Relaxed surfaces of PmBCu2S4 (P3121)

Miller indices refer to the conventional cell with roughly a = 5.8 Å, c = 14.4 Å. A slab's termination, or an adsorbate's site, needn't be the most stable one. Unless it was free, the lattice is the bulk crystal's, which may come from another functional.

A (10-11) slab (9 B, 18 Cu, 9 Pm and 36 S atoms), relaxed in r2SCAN with the first 27 atoms held:
72
Lattice="5.7778 0 0 2.8889 15.2028 0 0 0 29.3537" pbc="T T F"
S 4.464 2.882 12.065
Cu 4.44 0.598 12.164
Cu 2.117 5.561 12.465
S 3.967 9.167 12.905
S 5.719 12.702 12.969
B 2.059 9.176 13.14
S 4.262 5.7 13.17
B 4.55 14.168 13.357
S 7.151 7.434 13.543
B 4.948 3.957 13.574
S 2.83 0.432 13.745
S 1.078 3.967 13.808
Cu 5.006 7.573 14.248
Cu 7.328 12.535 14.55
S 7.352 10.252 14.649
S 3.406 13.741 14.843
Cu 2.11 2.291 14.862
Pm 4.464 11.011 15.146
S 4.182 3.296 15.209
Pm 2.627 5.743 15.719
S 4.182 8.19 16.229
Pm 4.464 0.476 16.292
Cu 2.11 9.196 16.576
S 6.295 12.949 16.595
S 1.575 1.235 16.79
Cu 4.44 14.154 16.889
Cu 5.006 3.914 17.19
Cu 5.01 7.08 8.163
S 6.763 10.896 8.192
S 8.472 14.234 8.225
S 1.413 7.237 8.447
S 3.894 5.333 8.832
S 4.228 9.023 8.907
B 5.167 10.583 8.934
B 4.987 0.518 9.032
S 5.939 2.053 8.985
B 2.216 5.82 9.233
Cu 2.059 9.237 9.404
Cu 4.463 14.174 9.704
S 3.395 0.307 10.019
S 4.372 11.892 9.962
Cu 4.982 3.817 10.056
Pm 7.275 12.699 10.289
S 1.268 4.92 10.522
Pm 5.541 7.392 10.994
Pm 1.565 2.115 11.483
S 7.061 9.805 11.491
S 3.428 14.602 11.85
Cu 5.004 10.857 11.896
S 6.895 7.511 17.674
S 2.874 11.082 17.68
S 1.393 4.048 17.891
B 4.985 7.561 17.869
B 7.444 12.539 18.052
B 2 2.257 18.348
S 4.233 5.821 18.298
S 2.771 14.049 18.45
S 3.92 2.251 18.559
Cu 2.075 5.977 19.183
Cu 4.394 10.965 19.372
S 4.597 8.645 19.461
S 6.297 12.055 19.533
Cu 4.882 0.604 19.821
Pm 7.598 9.587 19.796
S 1.255 1.643 20.043
Pm 5.614 4.016 20.108
Cu 5.71 7.284 20.711
Pm 4.553 13.962 20.731
Cu 7.594 12.774 21.338
S 1.39 5.906 21.36
S 3.468 11.338 21.461
S 6.992 14.841 21.733

A (10-12) slab (9 B, 18 Cu, 9 Pm and 36 S atoms), relaxed in r2SCAN:
72
Lattice="5.7778 0 0 0 17.4997 0 0 0 27.2595" pbc="T T F"
S 1.011 8.882 7.813
S 4.324 6.856 7.923
S 0.669 14.821 8.031
S 1.421 3.515 8.25
Cu 5.687 2.064 8.397
B 5.16 8.41 8.416
S 2.591 12.326 8.597
Cu 2.339 7.293 8.797
Pm 1.74 17.179 8.926
Cu 4.683 15.566 9.091
S 4.579 0.394 9.189
B 1.609 13.739 9.336
S 4.33 9.524 9.659
Pm 5.465 5.084 9.783
Cu 4.264 11.888 10.078
Pm 1.426 10.347 10.209
S 2.878 15.001 10.239
Cu 2.015 2.893 10.343
S 0.359 13.033 10.684
S 1.281 7.17 10.754
B 4.931 1.002 11.051
S 4.195 2.769 11.159
S 1.06 0.96 11.322
Cu 4.967 8.083 11.326
Cu 2.099 16.506 11.815
S 3.92 6.194 12.011
S 1.355 4.312 12.112
B 2.005 6.127 12.196
S 3.305 11.647 12.246
S 4.154 17.399 12.401
Pm 4.412 14.279 12.703
Cu 4.969 4.241 12.775
Cu 1.406 12.72 12.761
S 5.63 9.572 12.905
S 1.495 14.969 13.341
Pm 2.614 2.128 13.63
B 4.422 10.878 13.63
S 1.495 6.787 13.919
S 5.63 12.184 14.355
Cu 4.969 0.016 14.485
Cu 1.406 9.036 14.499
Pm 4.412 7.476 14.556
S 4.154 4.357 14.859
S 3.305 10.109 15.013
B 2.005 15.629 15.064
S 1.355 17.444 15.147
S 3.92 15.562 15.249
Cu 2.099 5.25 15.445
S 1.06 3.296 15.937
Cu 4.967 13.673 15.933
S 4.195 1.487 16.101
B 4.931 3.254 16.208
S 1.281 14.586 16.505
S 0.359 8.723 16.575
Cu 2.015 1.363 16.916
S 2.878 6.755 17.021
Pm 1.426 11.409 17.051
Cu 4.264 9.868 17.181
Pm 5.465 16.672 17.476
S 4.33 12.232 17.6
B 1.609 8.016 17.923
S 4.579 3.863 18.071
Cu 4.683 6.189 18.169
Pm 1.74 4.576 18.334
Cu 2.339 14.462 18.463
S 2.591 9.43 18.663
B 5.16 13.346 18.844
Cu 5.687 2.192 18.862
S 1.421 0.741 19.009
S 0.669 6.935 19.228
S 4.324 14.9 19.337
S 1.011 12.874 19.447

A (10-11) slab (9 B, 18 Cu, 9 Pm and 36 S atoms), relaxed in r2SCAN with the first 31 atoms held:
72
Lattice="5.7778 0 0 2.8889 15.2028 0 0 0 29.9676" pbc="T T F"
Cu 2.117 9.22 12.164
Cu 4.44 14.182 12.465
S 4.464 11.899 12.564
S 3.406 0.185 12.758
Cu 4.999 3.938 12.778
S 1.293 4.943 13.125
Pm 7.353 12.658 13.061
Pm 5.516 7.39 13.635
S 7.071 9.837 14.144
Pm 1.575 2.123 14.208
Cu 4.999 10.843 14.491
S 3.406 14.595 14.511
S 4.464 2.882 14.705
Cu 4.44 0.598 14.804
Cu 2.117 5.561 15.105
S 3.967 9.167 15.546
S 5.719 12.702 15.609
S 4.262 5.7 15.81
B 2.059 9.176 15.78
B 4.55 14.168 15.997
B 4.948 3.957 16.214
S 7.151 7.434 16.184
S 2.83 0.432 16.385
S 1.078 3.967 16.448
Cu 5.006 7.573 16.889
Cu 7.328 12.535 17.19
S 7.352 10.252 17.289
Cu 2.11 2.291 17.503
S 3.406 13.741 17.483
S 4.182 3.296 17.85
Pm 4.464 11.011 17.786
S 6.967 13.559 7.694
S 0.594 1.868 7.953
Cu 4.733 0.412 8.056
S 4.335 6.759 8.352
Pm 4.597 14.531 8.703
Pm 2.857 8.83 9.225
S 4.123 11.394 9.331
Pm 4.742 3.977 9.467
Cu 7.789 12.542 9.556
S 3.46 1.274 9.853
S 1.78 4.562 9.902
Cu 1.473 2.29 10.037
Cu 5.056 7.18 10.405
S 6.841 10.862 10.808
S 2.752 14.315 10.938
B 4.917 10.849 10.995
S 1.399 7.319 11.152
B 4.569 0.678 11.301
B 2.126 5.563 11.474
S 4.309 9.078 11.547
S 5.793 2.076 11.739
S 4.004 5.654 11.834
Pm 2.645 5.78 18.24
Pm 4.469 0.481 18.679
S 4.145 8.244 18.821
Cu 2.076 9.307 19.286
S 1.519 1.226 19.425
S 6.363 12.914 19.355
Cu 4.464 14.159 19.633
Cu 4.899 3.905 19.91
B 5.077 7.349 20.115
S 3.077 11.071 20.349
S 1.276 4.125 20.447
B 7.901 12.586 20.365
B 2.184 2.57 20.476
S 6.738 7.855 20.565
S 4.264 5.912 20.87
Cu 2.084 6.08 21.113
S 3.756 2.429 21.367
S 2.872 13.929 21.354
Cu 4.529 0.455 21.517

A (10-10) slab (9 B, 18 Cu, 9 Pm and 36 S atoms), relaxed in r2SCAN with the first 24 atoms held:
72
Lattice="5.7778 0 0 0 14.3557 0 0 0 29.5986" pbc="T T F"
S 3.967 11.877 12.744
B 2.059 11.963 12.962
S 3.406 2.478 13.068
Cu 1.551 1.243 13.188
Cu 2.117 8.327 13.515
Pm 1.575 4.785 13.799
S 1.373 10.451 13.917
S 4.464 5.665 14.019
S 1.575 13.476 14.033
S 4.262 8.69 14.135
Pm 4.464 0 14.253
Cu 5.006 10.814 14.537
Cu 4.44 3.542 14.864
S 0.517 2.307 14.984
B 4.948 7.178 15.09
S 1.078 7.264 15.308
S 4.182 12.049 16.204
Cu 2.11 13.112 16.201
S 2.83 3.905 16.411
B 1.661 2.393 16.528
Pm 2.627 9.57 16.528
S 2.83 0.88 16.644
Cu 2.11 6.029 16.855
S 4.182 7.092 16.852
S 1.027 12.189 7.767
S 0.638 2.483 7.876
Cu 4.692 1.332 8.468
B 5.169 12.06 8.474
S 1.718 5.623 8.846
Cu 5.106 8.527 8.828
S 4.27 10.561 8.949
Pm 4.712 4.61 8.97
S 4.241 13.594 8.978
S 1.463 8.691 9.226
Pm 1.469 0.091 9.377
Cu 2.111 10.876 9.418
Cu 1.549 3.538 9.77
S 3.367 2.31 10.011
B 2.125 7.094 10.023
S 4.056 7.147 10.176
S 1.273 12.055 11.192
Cu 4.958 13.122 11.163
S 5.76 3.875 11.424
B 4.543 2.394 11.542
Pm 5.618 9.536 11.54
S 5.683 0.868 11.681
S 1.425 6.975 11.847
Cu 5.086 6.063 11.858
S 1.083 11.877 17.743
B 4.956 11.974 17.952
S 0.564 2.459 18.127
Cu 4.451 1.233 18.208
Cu 4.99 8.309 18.487
Pm 4.444 4.747 18.795
S 4.217 10.451 18.855
S 1.547 5.66 19.047
S 1.379 8.683 19.021
S 4.495 13.454 19.074
Pm 1.672 14.337 19.296
Cu 2.084 10.87 19.58
Cu 1.632 3.599 19.973
S 3.47 2.256 20.147
B 1.979 7.206 20.135
S 3.903 7.303 20.297
Cu 5.483 13.123 21.054
B 5.024 2.295 21.177
Pm 5.638 9.528 21.155
Cu 5.188 5.985 21.477
S 1.367 11.753 21.525
S 0.02 3.885 21.607
S 0.211 0.862 21.708
S 1.26 7.279 21.9

A (11-22) slab (12 B, 24 Cu, 12 Pm and 48 S atoms), relaxed in r2SCAN with the first 38 atoms held:
96
Lattice="10.0075 0 0 0 15.4749 0 0 0 26.3989" pbc="T T F"
S 2.509 14.625 11.241
S 6.224 0.818 11.377
B 3.566 5.89 11.361
S 9.683 0.579 11.513
S 2.495 7.474 11.477
S 1.544 10.825 11.686
S 8.464 10.984 11.75
S 5.12 12.523 11.748
Cu 0.327 6.937 11.838
Pm 7.279 8.29 11.806
Cu 4.677 14.762 11.873
S 2.393 2.031 12.184
Cu 3.34 9.453 12.248
B 1.438 0.372 12.255
Cu 8.017 1.417 12.738
S 7.615 3.664 12.841
B 0 10.478 12.779
S 3.784 5.098 13.1
Cu 6.668 11.585 13.106
S 9.891 8.638 13.299
S 0.324 5.177 13.363
Pm 2.729 12.729 13.593
Pm 5.004 2.38 13.675
Cu 1.991 3.723 13.666
S 7.513 13.546 13.921
B 8.569 4.812 14.041
S 1.22 15.214 14.057
S 7.499 6.395 14.157
S 4.68 14.975 14.193
S 6.548 9.747 14.366
S 3.46 9.906 14.43
S 0.116 11.444 14.428
Cu 5.331 5.859 14.518
Pm 2.275 7.212 14.486
Cu 9.68 13.683 14.553
S 7.396 0.953 14.864
Cu 8.344 8.374 14.928
B 6.442 14.769 14.935
S 4.091 7.194 7.595
S 0.56 7.682 8.086
S 7.397 0.423 8.408
Cu 6.59 13.954 8.373
S 1.022 1.965 8.545
Cu 2.258 6.348 8.573
Pm 2.332 15.032 8.616
S 4.571 1.743 8.695
Pm 4.916 4.659 8.66
S 7.667 8.563 8.779
S 6.442 11.905 8.864
S 10.001 13.552 8.948
S 3.379 12.026 8.976
B 9.066 7.447 9.062
Cu 9.546 0.339 9.187
Cu 5.479 7.926 9.199
Pm 2.627 9.297 9.238
S 7.285 3.249 9.346
B 6.324 1.547 9.519
Cu 8.058 10.573 9.641
Cu 2.834 2.407 9.951
B 4.956 11.618 10.039
S 2.581 4.747 10.114
S 8.884 6.143 10.345
Cu 1.558 12.628 10.334
S 4.981 9.723 10.627
Pm 9.971 3.311 10.828
S 5.38 6.294 10.839
Pm 7.861 13.797 10.945
Cu 7.001 4.764 10.98
Cu 3.039 0.286 15.52
S 2.651 2.592 15.531
B 5.037 9.485 15.523
S 8.785 4.036 15.798
Cu 1.654 10.443 15.803
S 4.874 7.574 16.027
Pm 7.661 11.688 16.123
S 5.334 4.039 16.185
Pm 9.958 1.301 16.353
B 3.509 3.907 16.451
Cu 7.056 2.514 16.579
S 2.495 12.479 16.556
S 6.254 14.115 16.747
Cu 4.675 12.575 16.766
Pm 7.282 6.179 16.941
S 9.622 13.735 16.98
Cu 0.346 4.981 17.066
S 1.428 8.572 17.074
S 5.305 10.467 17.102
B 1.454 13.888 17.077
S 8.293 8.851 17.153
Cu 3.106 7.147 17.29
S 2.531 5.026 17.46
B 9.803 7.935 17.603
S 2.159 15.449 17.61
Cu 7.98 15.139 17.811
S 8.25 1.766 18.36
S 9.523 6.439 18.599

A (10-14) slab (12 B, 24 Cu, 12 Pm and 48 S atoms), relaxed in r2SCAN:
96
Lattice="5.7778 0 0 0 24.6311 0 0 0 27.8791" pbc="T T F"
S 4.601 13.962 8.11
S 2.559 16.842 8.206
S 4.911 5.092 8.336
S 0.673 19.421 8.476
S 1.539 7.94 8.742
Pm 1.37 14.537 9.177
S 3.775 10.083 9.271
Cu 4.341 12.219 9.433
Cu 4.291 15.835 9.367
B 1.593 17.955 9.359
Cu 5.478 6.916 9.49
S 4.066 1.293 9.723
Pm 2.661 5.563 9.74
B 2.201 9.317 9.728
Cu 4.675 19.724 9.714
Cu 5.008 3.403 9.79
Pm 1.721 21.338 10.134
B 2.342 1.304 10.212
Cu 5.062 24.032 10.192
S 1.423 2.86 10.405
S 0.323 16.867 10.401
S 2.875 18.835 10.622
S 4.606 21.892 10.623
S 1.47 24.366 10.615
S 1.383 9.774 11.321
S 5.596 12.803 11.274
S 4.221 7.268 11.429
S 3.327 15.043 11.423
S 4.28 4.098 11.873
Pm 4.306 10.256 12.078
Cu 1.403 15.834 12.229
S 1.065 5.886 12.324
Cu 2.107 7.868 12.347
Cu 2.127 3.839 12.435
B 4.434 13.807 12.429
Pm 5.528 1.604 12.486
B 4.92 5.815 12.492
Cu 1.411 11.766 12.523
Cu 2.126 19.691 12.62
B 4.967 21.885 12.556
Pm 4.408 17.324 12.721
Cu 2.11 23.747 12.688
S 1.079 21.689 12.849
S 4.302 23.56 13.217
S 3.275 12.637 13.426
S 1.517 17.733 13.543
S 4.152 20.422 13.487
S 5.65 14.791 13.559
S 4.406 5.855 14.336
S 2.762 8.798 14.32
S 1.263 3.167 14.392
S 0.386 10.952 14.453
S 1.413 0.029 14.662
S 3.968 1.9 15.03
Pm 1.519 6.265 15.158
Cu 4.999 24.473 15.192
B 2.078 1.704 15.323
Cu 5.015 3.898 15.26
B 1.545 9.782 15.45
Cu 4.3 11.822 15.356
B 2.031 17.774 15.387
Cu 5.016 19.75 15.445
Pm 2.639 21.985 15.393
Cu 4.996 15.721 15.532
S 3.954 17.703 15.555
Cu 4.292 7.755 15.65
Pm 1.417 13.333 15.801
S 1.391 19.491 16.006
S 0.438 8.546 16.456
S 1.332 16.321 16.45
S 2.707 10.786 16.605
S 4.272 13.815 16.558
S 1.717 1.697 17.257
S 5.763 4.754 17.258
S 4.359 23.854 17.264
S 3.212 6.722 17.478
S 4.312 20.729 17.474
Pm 4.61 2.251 17.745
B 5.231 22.285 17.667
Cu 2.173 24.188 17.687
Pm 5.55 18.026 18.139
Cu 2.119 20.186 18.089
Cu 1.786 3.865 18.165
B 5.09 14.272 18.151
S 1.177 22.296 18.156
Cu 1.453 11.369 18.446
Cu 2.589 16.673 18.389
B 4.482 5.634 18.521
Cu 1.402 7.754 18.512
S 0.886 13.506 18.608
Pm 4.258 9.052 18.702
S 4.428 15.649 19.137
S 3.562 4.168 19.403
S 2.022 18.497 19.543
S 5.448 6.747 19.673
S 1.712 9.627 19.769

A (11-21) slab (12 B, 24 Cu, 12 Pm and 48 S atoms), relaxed in r2SCAN with the first 41 atoms held:
96
Lattice="10.0075 0 0 5.0038 14.6435 0 0 0 28.1253" pbc="T T F"
S 4.887 9.117 11.889
S 7.396 2.418 12.002
Cu 14.684 14.306 12.199
S 2.611 4.143 12.349
S 8.788 5.6 12.341
B 6.442 0.8 12.375
S 5.12 12.083 12.486
S 5.328 5.726 12.586
Cu 3.013 1.915 12.659
S 11.551 10.402 12.735
S 8.464 10.57 12.769
Cu 6.995 4.353 13.15
S 2.495 7.069 13.143
B 3.566 5.491 13.319
Pm 7.279 7.932 13.317
Pm 10.008 3.033 13.404
Cu 3.34 9.155 13.538
Cu 10.335 6.607 13.596
B 10.008 10.261 13.873
Cu 6.668 11.409 13.992
S 6.224 0.507 14.263
Pm 12.736 12.623 14.261
S 9.683 0.297 14.44
S 7.513 13.486 14.434
S 9.891 8.547 14.721
S 2.393 1.848 14.834
Cu 9.68 13.736 15.031
B 1.438 0.23 15.207
S 7.615 3.573 15.181
S 3.784 5.03 15.173
S 10.124 11.513 15.318
S 10.332 5.156 15.418
Cu 8.017 1.345 15.491
S 6.548 9.832 15.567
S 3.46 10 15.601
Cu 1.991 3.783 15.982
S 7.499 6.499 15.975
Pm 12.283 7.362 16.15
Pm 5.004 2.463 16.236
B 8.569 4.921 16.151
Cu 8.344 8.586 16.371
Pm 9.962 4.109 8.268
S 6.034 1.69 8.475
S 2.399 0.129 8.576
S 9.557 1.423 8.66
Cu 6.584 12.853 8.919
S 2.31 3.086 9.048
Pm 12.317 13.972 9.045
S 3.86 6.238 9.34
Cu 4.536 0.229 9.397
S 7.622 4.756 9.428
B 1.334 1.432 9.465
S 9.978 12.582 9.552
S 10.374 6.422 9.709
Cu 7.839 2.451 9.754
S 6.439 10.934 9.798
S 13.355 11.064 9.853
Cu 2.09 5.042 10.285
S 7.546 7.654 10.293
Pm 4.955 3.658 10.4
B 8.612 6.102 10.478
Pm 12.556 8.315 10.593
Cu 5.364 7.154 10.742
Cu 8.056 9.719 10.808
B 4.92 10.856 10.978
Cu 11.527 11.878 11.06
S 1.176 1.126 11.38
Pm 7.871 13.189 11.449
S 4.663 0.879 11.637
S 12.483 13.992 11.728
Cu 5.295 6.106 16.403
B 5.042 9.801 16.746
Cu 11.657 10.776 16.833
Pm 7.673 12.026 16.915
S 6.272 14.559 17.116
S 12.553 12.88 17.236
Cu 4.721 13.035 17.431
S 9.733 14.195 17.455
B 11.558 14.351 17.538
S 4.897 8.046 17.589
S 7.471 1.247 17.758
Cu 3.137 0.932 17.963
S 8.74 4.501 18.049
S 2.557 3.025 18.1
S 5.333 11.038 18.142
Cu 6.852 3.23 18.414
S 5.274 4.718 18.517
S 11.445 9.299 18.524
S 8.313 9.498 18.462
B 3.452 4.506 18.605
Pm 7.295 6.86 18.721
Cu 3.143 7.983 18.901
Cu 10.259 5.739 19.048
S 2.437 5.905 19.107
B 9.823 8.71 19.114
S 9.518 7.415 20.365

A (01-13) slab (9 B, 18 Cu, 9 Pm and 36 S atoms), relaxed in r2SCAN with the first 31 atoms held:
72
Lattice="5.7778 0 0 -2.8889 20.7708 0 0 0 28.0225" pbc="T T F"
S 1.293 18.942 11.906
Pm 1.575 8.568 12.036
B 4.55 5.27 12.192
Pm 1.575 1.972 12.349
S -1.596 12.368 12.478
Cu -0.772 14.427 12.738
S 4.464 1.205 12.833
S 1.373 15.126 12.904
S -1.81 19.939 13.097
S 3.406 6.445 13.197
Cu 2.11 11.636 13.249
B 2.059 20.156 13.186
S -0.059 4.309 13.366
Cu 4.44 8.478 13.67
Pm -0.262 17.463 13.921
Cu 1.551 5.678 14.173
S 2.83 9.848 14.477
Cu 4.999 2.521 14.594
S 0.517 7.711 14.646
B 2.059 14.77 14.657
S -1.81 14.988 14.746
S 1.373 19.801 14.939
S 1.575 12.951 15.01
Cu -0.772 20.5 15.105
S 1.293 1.788 15.365
Pm -1.314 12.184 15.494
B 1.661 8.886 15.651
Pm 4.464 5.588 15.807
S 1.293 15.985 15.937
Cu 2.117 18.043 16.196
S 1.575 4.821 16.292
S 4.276 7.436 7.763
S 1.871 5.507 8.064
B 2.575 7.186 8.32
Pm 4.743 4.906 8.86
S 1.647 8.562 9.108
S -1.477 11.879 9.369
S 0.676 2.581 9.646
Cu 2.493 10.561 9.625
Cu -0.513 8.075 9.688
Cu 1.521 4.673 10.229
Pm 2.746 13.761 10.751
Cu 4.72 2.253 10.9
S -0.002 6.204 11.041
B -0.841 11.258 11.063
S -1.484 16.144 11.106
S 3.392 4.054 11.225
S 1.091 11.436 11.223
S -1.264 9.388 11.418
Cu -1.427 18.346 11.542
Cu 2.335 16.967 11.977
S 3.951 2.727 16.569
Cu -0.656 14.908 16.591
S -1.556 18.839 16.626
B 2.031 2.957 16.724
S 0.541 10.107 16.654
S 2.847 7.944 16.809
Pm 5.669 0.367 17.12
Cu 1.608 12.222 17.171
Cu 4.422 9.33 17.667
Cu 2.275 6.06 18.08
Cu -0.439 3.523 18.205
S 3.534 11.457 18.161
S 0.094 13.639 18.174
S 1.427 2.346 18.429
S 4.391 5.449 18.69
B -0.674 12.175 18.947
Pm 1.553 9.266 19.221
B -0.465 6.813 19.488
S 4.578 8.447 19.809
S 1.249 6.59 20.01
S 0.198 11.448 20.312

A (01-18) slab (21 B, 42 Cu, 21 Pm and 84 S atoms), relaxed in r2SCAN with the first 68 atoms held:
168
Lattice="5.7778 0 0 0 42.5264 0 0 0 27.1212" pbc="T T F"
S 0.517 32.432 11.431
S 5.719 28.803 11.645
Cu 2.117 15.906 11.718
Pm 1.575 26.255 11.666
S 3.967 19.288 11.801
B 2.059 19.522 11.794
Cu 2.11 22.959 11.805
Cu 1.551 30.382 11.826
Cu 2.11 2.343 11.938
B 2.059 5.779 11.949
S 3.967 6.014 11.942
S 4.262 10.101 11.892
Pm 2.627 12.651 11.871
S 4.262 15.2 11.851
B 1.661 33.914 11.871
Cu 1.551 37.446 11.917
Cu 2.117 9.395 12.025
S 5.719 39.025 12.098
Pm 1.575 41.573 12.076
S 0.517 35.396 12.312
S 4.464 25.751 12.421
S 1.293 7.409 12.625
S 4.182 22.602 12.807
S 1.575 4.261 13.011
S 3.406 37.142 13.12
S 2.83 33.513 13.334
Cu 5.006 20.617 13.407
Pm 4.464 30.965 13.356
S 1.373 19.91 13.54
S 1.078 23.998 13.49
B 4.948 24.232 13.483
Cu 4.999 27.669 13.494
Cu 4.44 35.092 13.515
Cu 4.999 7.053 13.627
B 4.948 10.489 13.638
S 1.078 10.724 13.631
S 1.373 14.811 13.581
Pm 5.516 17.361 13.561
B 4.55 38.624 13.561
Cu 4.44 42.156 13.606
Cu 5.006 14.105 13.714
S 2.83 1.209 13.787
Pm 4.464 3.757 13.766
S 3.406 40.106 14.001
S 1.575 30.461 14.11
S 4.182 12.119 14.314
S 1.293 27.313 14.497
S 4.464 8.971 14.7
S 0.517 41.852 14.809
Pm 1.575 35.675 15.045
S 5.719 38.223 15.024
Cu 2.117 25.327 15.096
B 1.661 0.808 15.25
Pm 2.627 22.071 15.25
S 4.262 24.62 15.229
S 3.967 28.708 15.179
B 2.059 28.942 15.172
Cu 2.11 32.379 15.184
Cu 1.551 39.802 15.204
Cu 1.551 4.339 15.295
Cu 2.11 11.763 15.316
B 2.059 15.199 15.327
S 3.967 15.434 15.32
S 4.262 19.522 15.27
Cu 2.117 18.815 15.403
S 5.719 5.919 15.476
Pm 1.575 8.467 15.455
S 0.517 2.29 15.69
S 1.287 8.312 7.914
S 5.611 19.186 7.955
S 0.299 22.921 8.11
S 5.439 33.85 8.098
S 4.357 5.534 8.271
S 4.358 1.007 8.371
S 4.051 9.675 8.413
Cu 1.075 20.873 8.531
Cu 2.448 6.567 8.585
Pm 1.357 17.042 8.644
S 5.576 29.664 8.579
S 4.13 38.848 8.588
B 2.304 9.54 8.76
Pm 2.833 3.281 8.893
S 4.35 16.283 8.896
Cu 1.395 28.229 8.941
Pm 1.415 31.93 8.929
Cu 1.215 35.12 8.942
B 1.185 24.252 8.973
S 0.465 25.919 9.032
Cu 1.909 12.804 9.143
B 2.415 38.92 9.115
Cu 2.528 42.44 9.055
S 1.515 40.483 9.314
S 4.117 13.118 9.407
S 1.585 37.317 9.57
S 2.823 24.014 9.806
Cu 4.987 11.095 9.919
Cu 4.758 18.366 9.913
S 3.303 27.767 9.855
S 1.44 10.714 9.954
S 0.979 14.62 10.002
B 4.813 14.785 10.041
Cu 4.253 25.742 10.047
Cu 4.513 32.876 9.972
Pm 5.356 7.794 10.067
B 4.533 29.211 10.14
Cu 5.166 40.168 10.123
B 4.975 1.114 10.175
S 1.13 1.315 10.22
S 1.352 5.394 10.215
Pm 4.478 21.644 10.156
Cu 4.983 4.708 10.315
S 2.807 34.307 10.369
Pm 4.478 36.786 10.44
S 3.487 30.771 10.641
S 1.646 21.009 10.684
S 4.306 2.697 11.087
S 1.222 17.89 11.205
S 4.501 42.073 11.218
S 1.222 16.832 15.916
S 4.501 35.175 15.903
S 4.306 32.025 16.035
S 1.646 13.713 16.437
S 3.487 3.951 16.48
Pm 4.478 40.462 16.681
S 2.807 0.415 16.752
Cu 4.983 30.014 16.807
S 1.352 29.327 16.906
S 1.13 33.407 16.901
B 4.975 33.608 16.946
B 4.533 5.511 16.981
Pm 4.478 13.077 16.965
Cu 5.166 37.08 16.998
Cu 4.513 1.845 17.149
Cu 4.253 8.979 17.074
B 4.813 19.937 17.08
S 0.979 20.102 17.119
Pm 5.356 26.928 17.054
Cu 4.758 16.356 17.208
Cu 4.987 23.627 17.202
S 1.44 24.007 17.167
S 3.303 6.954 17.266
S 2.823 10.708 17.315
S 1.585 39.932 17.551
S 4.117 21.604 17.714
S 1.515 36.765 17.808
Cu 1.909 21.918 17.978
B 2.415 38.328 18.007
S 0.465 8.803 18.089
B 1.185 10.47 18.148
Cu 2.528 34.808 18.067
Pm 1.415 2.792 18.192
Cu 1.395 6.493 18.181
S 4.35 18.439 18.225
Pm 2.833 31.441 18.229
Cu 1.215 42.128 18.179
B 2.304 25.182 18.362
S 5.576 5.058 18.542
Pm 1.357 17.679 18.477
Cu 2.448 28.155 18.536
S 4.13 38.4 18.534
Cu 1.075 13.849 18.59
S 4.051 25.047 18.708
S 4.357 29.188 18.85
S 4.358 33.715 18.751
S 5.439 0.872 19.023
S 0.299 11.801 19.011
S 5.611 15.536 19.166
S 1.287 26.41 19.207
